Relaxed structures: AlAs0.125Sb0.875/Al0.0625Ga0.9375Sb on Al0.0625Ga0.9375Sb(001)

Each layer is strained to the substrate's lattice, and an alloy is one quasirandom cell.

Bulk AlAs0.125Sb0.875, strained in its (001) plane (AlAs0.125Sb0.875), relaxed in r2SCAN+rVV10:
{"group": "C2", "cell": {"a": 12.226, "b": 12.226, "c": 12.181, "beta": 90.0}, "sites": [["Al", "2a", 0, 0.2388, 0], ["Al", "2a", 0, 0.7505, 0], ["Al", "2b", 0, 0.2499, 0.5], ["Al", "2b", 0, 0.7518, 0.5], ["Al", "4c", 0.0004, 0.4988, 0.2477], ["Al", "4c", 0.006, 0.0062, 0.2421], ["Al", "4c", 0.2426, 0.2445, 0.2403], ["Al", "4c", 0.2431, 0.0058, 0.0071], ["Al", "4c", 0.2491, 0.999, 0.502], ["Al", "4c", 0.2497, 0.2504, 0.7502], ["As", "4c", 0.1223, 0.1252, 0.1221], ["Sb", "4c", 0.1228, 0.1246, 0.6276], ["Sb", "4c", 0.1246, 0.8774, 0.3725], ["Sb", "4c", 0.1252, 0.3732, 0.8782], ["Sb", "4c", 0.1252, 0.3727, 0.3723], ["Sb", "4c", 0.1254, 0.8769, 0.8767], ["Sb", "4c", 0.1274, 0.6253, 0.6275], ["Sb", "4c", 0.1274, 0.6246, 0.1225]]}

A superlattice of the two layers (26 Al, 4 As, 22 Ga and 44 Sb atoms), relaxed in r2SCAN:
96
Lattice="8.6451 0 0 0 8.6451 0 0 0 36.6127" pbc="T T T"
Al 4.316 4.322 0.732
Al 4.212 0.005 0.83
Al 0.008 4.294 0.774
Al 0.12 0.032 0.871
As 2.188 0.032 2.311
Sb 6.467 0.027 2.282
Sb 2.184 4.305 2.304
Sb 6.463 4.294 2.293
Al 2.173 6.593 3.704
Al 2.263 2.068 3.801
Al 6.479 6.49 3.783
Al 6.37 2.151 3.881
Sb 0.013 2.146 5.28
As 4.299 2.141 5.291
Sb 0.022 6.5 5.282
Sb 4.305 6.497 5.294
Al 4.321 0.103 6.75
Al 4.307 4.214 6.729
Al -0.001 0.004 6.838
Al 0.013 4.318 6.814
Sb 2.182 0.015 8.339
Sb 6.461 0.016 8.339
Sb 2.182 4.305 8.337
Sb 6.463 4.306 8.34
Al 6.485 2.146 9.919
Al 2.162 2.16 9.896
Al 2.177 6.483 9.873
Al 6.468 6.5 9.896
Sb 0.017 2.141 11.454
Sb 4.307 2.14 11.452
Sb 0.017 6.504 11.453
Sb 4.306 6.508 11.451
Al 4.22 0.001 13.043
Al 0.006 4.308 12.979
Al 4.317 4.324 12.951
Al 0.11 0.017 13.062
As 2.181 0.025 14.501
Sb 6.472 0.019 14.498
Sb 2.18 4.308 14.512
Sb 6.465 4.297 14.507
Al 2.169 6.597 15.907
Al 2.263 2.061 15.996
Al 6.482 6.485 16.003
Al 6.367 2.151 16.09
Sb 0.016 2.145 17.479
As 4.293 2.132 17.483
Sb 0.028 6.5 17.495
Sb 4.298 6.502 17.497
Ga 4.291 4.218 18.914
Al 0 0.009 19.046
Ga 4.319 0.096 18.961
Ga 0.029 4.312 18.995
Sb 2.189 0.022 20.541
Sb 6.453 0.023 20.535
Sb 2.18 4.296 20.524
Sb 6.464 4.298 20.468
Ga 2.192 6.478 22.035
Ga 6.451 6.466 22.017
Ga 2.166 2.163 22.084
Ga 6.477 2.178 22.063
Sb 8.641 6.479 23.54
Sb 4.326 2.168 23.605
Sb 8.64 2.165 23.593
Sb 4.326 6.476 23.594
Ga 4.323 4.324 25.128
Ga 8.644 4.333 25.109
Ga 4.325 8.643 25.122
Ga 8.642 8.633 25.104
Sb 2.159 4.327 26.647
Sb 6.485 4.327 26.647
Sb 2.158 8.641 26.652
Sb 6.487 8.641 26.65
Ga 2.161 2.168 28.183
Ga 6.484 2.166 28.176
Ga 2.163 6.477 28.188
Ga 6.482 6.48 28.182
Sb 4.327 2.167 29.722
Sb 8.64 2.174 29.712
Sb 4.328 6.479 29.721
Sb 8.641 6.472 29.712
Al 8.644 0 31.241
Ga 4.323 8.642 31.248
Ga 4.337 4.327 31.271
Ga 8.633 4.324 31.261
Sb 2.157 4.329 32.776
Sb 6.49 4.328 32.835
Sb 2.165 8.64 32.776
Sb 6.481 8.64 32.784
Ga 6.483 2.132 34.339
Ga 2.165 2.163 34.29
Ga 2.151 6.484 34.315
Ga 6.496 6.514 34.362
Sb 0.027 2.136 35.848
Sb 4.3 2.139 35.846
Sb 0.025 6.511 35.907
Sb 4.299 6.511 35.855
